Relaxed structures: Pnma ThSe2(100) on Pm-3m BaSnO3(100)

2 cells of ThSe2(100) on 5 of BaSnO3(100), with [001] along [012]; the film is strained by +4.0% and +1.5% in the plane and −2.4% along its normal. The learned potential PET-MAD placed the film on the substrate, for up to three pairs of terminations. DFT then relaxed up to 6 Å on each side of the interface, with the rest of the substrate held and the rest of the film rigid, and the same atoms of each slab alone.

The interface (25 Ba, 75 O, 48 Se, 25 Sn and 24 Th atoms), relaxed in r2SCAN+rVV10:
197
Lattice="4.1233 8.2465 0 -8.2465 4.1233 0 0 0 56" pbc="T T F"
O -2.065 2.06 6.561
O -6.188 6.183 6.561
O -2.065 6.183 6.561
O 2.059 6.183 6.561
O -2.065 10.307 6.561
Ba -8.245 4.122 6.685
Ba -4.122 4.122 6.685
Ba 0.001 4.122 6.685
Ba -4.122 8.245 6.685
Ba 0.001 8.245 6.685
Sn -2.063 2.059 8.6
O 0 2.06 8.621
O -6.184 4.122 8.622
O -2.061 4.122 8.622
Sn -6.186 6.183 8.6
O -4.123 6.183 8.621
Sn -2.063 6.183 8.6
O 0 6.183 8.621
Sn 2.061 6.183 8.6
O -6.184 8.245 8.622
O -2.061 8.245 8.622
O 2.062 8.245 8.622
O -4.123 10.307 8.621
Sn -2.063 10.306 8.6
O 0 10.307 8.621
O -2.063 2.062 10.671
Ba -4.126 4.12 10.7
Ba -0.003 4.12 10.7
O -6.186 6.185 10.671
O -2.063 6.185 10.671
O 2.061 6.185 10.671
Ba -4.126 8.244 10.7
Ba -0.002 8.244 10.7
Ba 4.121 8.244 10.7
O -2.063 10.309 10.671
O -4.123 2.062 12.734
Sn -2.062 2.062 12.734
O 0 2.062 12.734
O -6.185 4.123 12.734
O -2.062 4.123 12.734
O 2.062 4.123 12.734
Sn -6.185 6.185 12.734
O -4.123 6.185 12.734
Sn -2.062 6.185 12.734
O 0 6.185 12.734
Sn 2.062 6.185 12.734
O -2.062 8.247 12.734
O 2.062 8.246 12.734
O -4.123 10.308 12.734
Sn -2.062 10.308 12.734
Ba 0 0 14.796
O -2.062 2.062 14.796
Ba -4.123 4.123 14.796
Ba 0 4.123 14.796
O -6.185 6.185 14.796
O -2.062 6.185 14.796
O 2.062 6.185 14.796
Ba -4.123 8.246 14.796
Ba 0 8.246 14.796
O -2.062 10.308 14.796
O -4.123 2.062 16.857
Sn -2.062 2.062 16.857
O 0 2.062 16.857
O -6.185 4.123 16.857
O -2.062 4.123 16.857
O 2.062 4.123 16.857
Sn -6.185 6.185 16.857
O -4.123 6.185 16.857
Sn -2.062 6.185 16.857
O 0 6.185 16.857
Sn 2.062 6.185 16.857
O -2.062 8.247 16.857
O 2.062 8.246 16.857
O -4.123 10.308 16.857
Sn -2.062 10.308 16.857
Ba 0 0 18.919
O -2.062 2.062 18.919
Ba -4.123 4.123 18.919
Ba 0 4.123 18.919
O -6.185 6.185 18.919
O -2.062 6.185 18.919
O 2.062 6.185 18.919
Ba -4.123 8.246 18.919
Ba 0 8.246 18.919
O -2.062 10.308 18.919
O -6.178 4.127 20.909
O -2.064 4.107 20.946
O -4.127 10.322 20.944
O -0.008 2.039 20.955
O -4.117 2.065 21.022
Sn -2.057 2.055 20.983
O 2.042 4.121 20.969
Sn -6.198 6.175 20.986
O -4.143 6.193 20.973
Sn -2.062 6.186 20.968
O 0.024 6.186 21.007
Sn 2.072 6.183 20.986
O 2.052 8.243 20.977
O -2.052 8.268 20.963
Sn -2.067 10.328 20.981
Ba -0.004 0.011 23.005
Ba -4.086 4.119 23.033
Ba -0.027 4.129 22.994
O -2.087 6.149 22.961
Ba -4.136 8.203 22.959
Ba -0.029 8.283 23.015
O -1.95 2.027 23.108
O -6.323 6.102 23.078
O 2.26 6.18 23.107
O -2.149 10.485 23.056
O -2.169 8.38 24.632
O -0.102 6.243 24.711
O -4.025 6.122 24.794
O -6.204 8.161 24.812
O -1.973 4.083 24.901
O -6.339 4.151 25.018
O 2.124 8.22 24.981
Sn -2.062 6.208 25.052
Sn 1.806 6.186 25.109
Sn -1.98 10.331 25.131
O -4.124 2.106 25.222
Sn -2.142 2.062 25.182
Sn -5.941 6.159 25.156
O -0.714 1.931 26.625
O -3.337 10.3 26.674
Se -1.909 7.592 27.314
Se 1.601 5.33 27.491
Se -5.583 6.171 27.793
Se -1.812 4.47 28.056
Th -3.867 9.424 28.478
Th -0.196 2.219 28.651
Th -0.082 6.875 29.275
Th -4.122 4.247 29.534
Se 2.79 7.883 29.487
Se -1.101 9.847 29.6
Se 0.954 4.38 30.655
Se -2.946 6.577 30.801
Se -6.528 4.82 31.125
Se -2.291 2.654 31.201
Se -3.982 9.718 31.721
Se 0.193 7.658 32.037
Th 3.051 8.191 32.603
Th -1.165 5.079 32.729
Th -5.288 7.141 32.729
Th -1.188 10.203 32.756
Se 0.134 2.493 33.534
Se -3.989 4.555 33.534
Se 1.839 5.857 34.423
Se -2.284 7.919 34.423
Se 1.113 9.612 34.783
Se -3.011 11.674 34.783
Se -1.304 4.726 35.669
Se -5.427 6.788 35.669
Th -0.004 7.293 36.441
Th -4.127 9.355 36.441
Th -0.004 2.14 36.476
Th -4.127 4.202 36.476
Se 2.82 7.821 37.25
Se -1.303 9.882 37.25
Se 1.114 4.457 38.135
Se -3.009 6.519 38.135
Se -2.284 2.763 38.495
Se -6.407 4.825 38.495
Se 0.132 7.647 39.38
Se -3.991 9.709 39.38
Th -1.165 5.079 40.155
Th -5.288 7.141 40.155
Th 2.954 8.172 40.19
Th -1.169 10.233 40.19
Se 0.134 2.493 40.959
Se -3.989 4.555 40.959
Se 1.839 5.857 41.849
Se -2.284 7.919 41.849
Se 1.113 9.612 42.209
Se -3.011 11.674 42.209
Se -1.304 4.726 43.094
Se -5.427 6.788 43.094
Th -0.004 2.14 43.901
Th -4.127 4.202 43.901
Th -0.004 7.293 43.867
Th -4.127 9.355 43.867
Se 2.826 7.815 44.79
Se -1.298 9.877 44.79
Se 1.18 4.532 45.403
Se -2.943 6.594 45.403
Se -2.294 2.724 45.9
Se -6.418 4.786 45.9
Se 0.132 7.593 47.097
Se -3.991 9.655 47.097
Th -1.163 4.994 47.297
Th -5.286 7.055 47.297
Th 3.195 8.592 47.767
Th -0.928 10.654 47.767
Se 0.46 3.097 48.745
Se -3.664 5.158 48.745
Se -2.877 1.605 49.42
Se -7 3.667 49.42

The strained slab of Pnma ThSe2(100) alone (48 Se and 24 Th atoms), relaxed in r2SCAN+rVV10:
72
Lattice="4.1233 8.2465 0 -8.2465 4.1233 0 0 0 35.84" pbc="T T F"
Se 1.731 5.756 6.83
Se -2.39 7.82 6.83
Se -1.635 4.171 7.54
Se -5.757 6.233 7.541
Th -0.274 6.899 8.476
Th -4.398 8.959 8.475
Th -0.052 2.182 8.899
Th -4.175 4.243 8.9
Se 2.796 7.87 9.187
Se -1.328 9.931 9.188
Se 1.086 4.461 10.311
Se -3.037 6.522 10.311
Se -2.363 2.706 10.815
Se -6.488 4.768 10.815
Se 0.098 7.623 11.428
Se -4.025 9.684 11.428
Th -1.194 5.073 12.337
Th -5.317 7.135 12.337
Th 2.933 8.137 12.294
Th -1.19 10.198 12.295
Se 0.105 2.487 13.142
Se -4.018 4.548 13.142
Se 1.81 5.851 14.031
Se -2.313 7.913 14.031
Se 1.084 9.606 14.391
Se -3.04 11.668 14.391
Se -1.333 4.72 15.276
Se -5.456 6.782 15.276
Th -0.033 7.287 16.049
Th -4.156 9.349 16.049
Th -0.033 2.134 16.083
Th -4.156 4.196 16.083
Se 2.791 7.814 16.857
Se -1.332 9.876 16.857
Se 1.085 4.451 17.742
Se -3.038 6.513 17.742
Se -2.313 2.757 18.103
Se -6.436 4.819 18.103
Se 0.103 7.641 18.988
Se -4.02 9.703 18.988
Th -1.194 5.073 19.762
Th -5.317 7.135 19.762
Th 2.925 8.166 19.798
Th -1.198 10.227 19.798
Se 0.105 2.487 20.567
Se -4.018 4.548 20.567
Se 1.81 5.851 21.457
Se -2.313 7.913 21.457
Se 1.084 9.606 21.817
Se -3.04 11.668 21.817
Se -1.333 4.72 22.702
Se -5.456 6.782 22.702
Th -0.033 2.134 23.509
Th -4.156 4.196 23.509
Th -0.033 7.287 23.475
Th -4.156 9.349 23.475
Se 2.797 7.809 24.398
Se -1.327 9.871 24.398
Se 1.151 4.526 25.011
Se -2.972 6.588 25.011
Se -2.323 2.718 25.507
Se -6.447 4.78 25.507
Se 0.103 7.587 26.705
Se -4.02 9.648 26.705
Th -1.192 4.987 26.904
Th -5.315 7.049 26.904
Th 3.166 8.586 27.375
Th -0.957 10.648 27.375
Se 0.431 3.091 28.353
Se -3.693 5.152 28.353
Se -2.906 1.599 29.027
Se -7.029 3.661 29.027

The interface (25 Ba, 75 O, 48 Se, 25 Sn and 24 Th atoms), relaxed in r2SCAN+rVV10:
197
Lattice="4.1233 8.2465 0 -8.2465 4.1233 0 0 0 57.6" pbc="T T F"
Sn -2.063 2.06 7.093
O -0.001 2.059 7.074
O -6.182 4.122 7.074
O -2.059 4.122 7.074
Sn -6.187 6.184 7.093
O -4.124 6.182 7.074
Sn -2.063 6.184 7.093
O -0.001 6.182 7.074
Sn 2.06 6.184 7.093
O -6.182 8.245 7.074
O -2.059 8.245 7.074
O 2.064 8.245 7.074
O -4.124 10.306 7.074
Sn -2.063 10.307 7.093
O -0.001 10.306 7.074
O -2.062 2.061 9.119
Ba -4.125 4.12 9.065
Ba -0.002 4.12 9.065
O -6.185 6.184 9.119
O -2.062 6.184 9.119
O 2.062 6.184 9.119
Ba -4.125 8.243 9.065
Ba -0.002 8.243 9.065
Ba 4.122 8.243 9.065
O -2.062 10.307 9.119
O -4.123 2.061 11.175
Sn -2.061 2.06 11.181
O 0.001 2.061 11.175
O -6.183 4.122 11.176
O -2.059 4.122 11.176
Sn -6.184 6.183 11.181
O -4.123 6.184 11.175
Sn -2.061 6.183 11.181
O 0.001 6.184 11.175
Sn 2.062 6.183 11.181
O -6.183 8.245 11.176
O -2.059 8.245 11.176
O 2.064 8.245 11.176
O -4.122 10.308 11.175
Sn -2.061 10.306 11.181
Ba 0 0 13.236
O -2.062 2.062 13.236
Ba -4.123 4.123 13.236
Ba 0 4.123 13.236
O -6.185 6.185 13.236
O -2.062 6.185 13.236
O 2.062 6.185 13.236
Ba -4.123 8.246 13.236
Ba 0 8.246 13.236
O -2.062 10.308 13.236
O -4.123 2.062 15.297
Sn -2.062 2.062 15.297
O 0 2.062 15.297
O -6.185 4.123 15.297
O -2.062 4.123 15.297
O 2.062 4.123 15.297
Sn -6.185 6.185 15.297
O -4.123 6.185 15.297
Sn -2.062 6.185 15.297
O 0 6.185 15.297
Sn 2.062 6.185 15.297
O -2.062 8.247 15.297
O 2.062 8.246 15.297
O -4.123 10.308 15.297
Sn -2.062 10.308 15.297
Ba 0 0 17.359
O -2.062 2.062 17.359
Ba -4.123 4.123 17.359
Ba 0 4.123 17.359
O -6.185 6.185 17.359
O -2.062 6.185 17.359
O 2.062 6.185 17.359
Ba -4.123 8.246 17.359
Ba 0 8.246 17.359
O -2.062 10.308 17.359
O -4.123 2.062 19.42
Sn -2.062 2.062 19.42
O 0 2.062 19.42
O -6.185 4.123 19.42
O -2.062 4.123 19.42
O 2.062 4.123 19.42
Sn -6.185 6.185 19.42
O -4.123 6.185 19.42
Sn -2.062 6.185 19.42
O 0 6.185 19.42
Sn 2.062 6.185 19.42
O -2.062 8.247 19.42
O 2.062 8.246 19.42
O -4.123 10.308 19.42
Sn -2.062 10.308 19.42
Ba 0 0.001 21.464
O -2.055 2.059 21.478
Ba -4.125 4.119 21.462
Ba 0 4.119 21.461
O -6.192 6.187 21.48
O -2.066 6.187 21.475
O 2.072 6.182 21.481
Ba -4.124 8.245 21.464
Ba 0.003 8.249 21.459
O -2.067 10.304 21.481
O -4.12 2.066 23.513
O 0 2.064 23.54
O -6.194 4.117 23.527
O -2.06 4.117 23.512
O -4.129 6.168 23.515
Sn -2.063 6.177 23.543
O 0 6.186 23.504
O -6.182 8.244 23.542
O -2.068 8.242 23.528
O 2.076 8.252 23.523
Sn -2.057 2.065 23.563
Sn -6.19 6.179 23.559
Sn 2.064 6.186 23.554
O -4.122 10.305 23.55
Sn -2.062 10.303 23.56
Ba 0.004 8.255 25.434
Ba -4.128 4.13 25.471
Ba 0.013 4.149 25.473
Ba -4.125 8.195 25.485
Ba -4.119 12.349 25.485
O -2.068 2.072 25.613
O -6.177 6.161 25.601
O -2.076 6.152 25.572
O 2.029 6.21 25.586
O -2.029 10.315 25.6
Se -4.304 9.971 28.37
Se -0.594 7.207 28.573
Se -3.863 6.119 28.839
Se 0.668 4.061 28.98
Th 1.869 6.837 30.017
Th -1.964 4.41 30.129
Th -2.247 9.018 30.061
Se -3.314 1.679 30.424
Th -6.164 6.205 30.469
Se -3.331 11.926 30.785
Se -4.994 8.556 31.773
Se -0.908 6.497 31.856
Se -0.329 2.742 32.226
Se -4.222 4.703 32.227
Se 2.212 7.596 32.913
Se -1.856 9.654 32.95
Th -3.14 1.964 33.658
Th 0.933 5.018 33.81
Th -3.191 7.08 33.81
Th -7.325 3.943 33.851
Se -1.892 4.493 34.615
Se -6.015 6.555 34.615
Se -0.187 7.858 35.504
Se -4.31 9.919 35.504
Se -0.913 1.304 35.864
Se -5.036 3.366 35.864
Se 0.794 4.665 36.749
Se -3.329 6.726 36.749
Th 2.094 7.232 37.522
Th -2.03 9.294 37.522
Th -2.029 4.141 37.556
Th -6.153 6.202 37.556
Se 0.795 9.821 38.33
Se -3.329 11.882 38.33
Se -0.912 6.458 39.215
Se -5.035 8.519 39.215
Se -0.186 2.702 39.576
Se -4.309 4.764 39.576
Se 2.23 7.586 40.461
Se -1.893 9.648 40.461
Th 0.933 5.018 41.236
Th -3.191 7.08 41.236
Th -3.195 1.925 41.271
Th -7.318 3.987 41.271
Se -1.892 4.493 42.04
Se -6.015 6.555 42.04
Se -0.187 7.858 42.93
Se -4.31 9.919 42.93
Se -0.913 1.304 43.29
Se -5.036 3.366 43.29
Se 0.794 4.665 44.175
Se -3.329 6.726 44.175
Th 2.094 7.232 44.948
Th -2.03 9.294 44.948
Th -2.029 4.141 44.982
Th -6.153 6.202 44.982
Se 0.8 9.815 45.871
Se -3.323 11.877 45.871
Se -0.845 6.533 46.484
Se -4.968 8.594 46.484
Se -0.197 2.663 46.98
Se -4.32 4.724 46.98
Se 2.23 7.531 48.178
Se -1.894 9.593 48.178
Th 0.935 4.932 48.377
Th -3.189 6.994 48.377
Th -2.954 2.346 48.848
Th -7.077 4.407 48.848
Se -1.566 5.097 49.826
Se -5.689 7.159 49.826
Se -0.779 1.544 50.5
Se -4.903 3.606 50.5
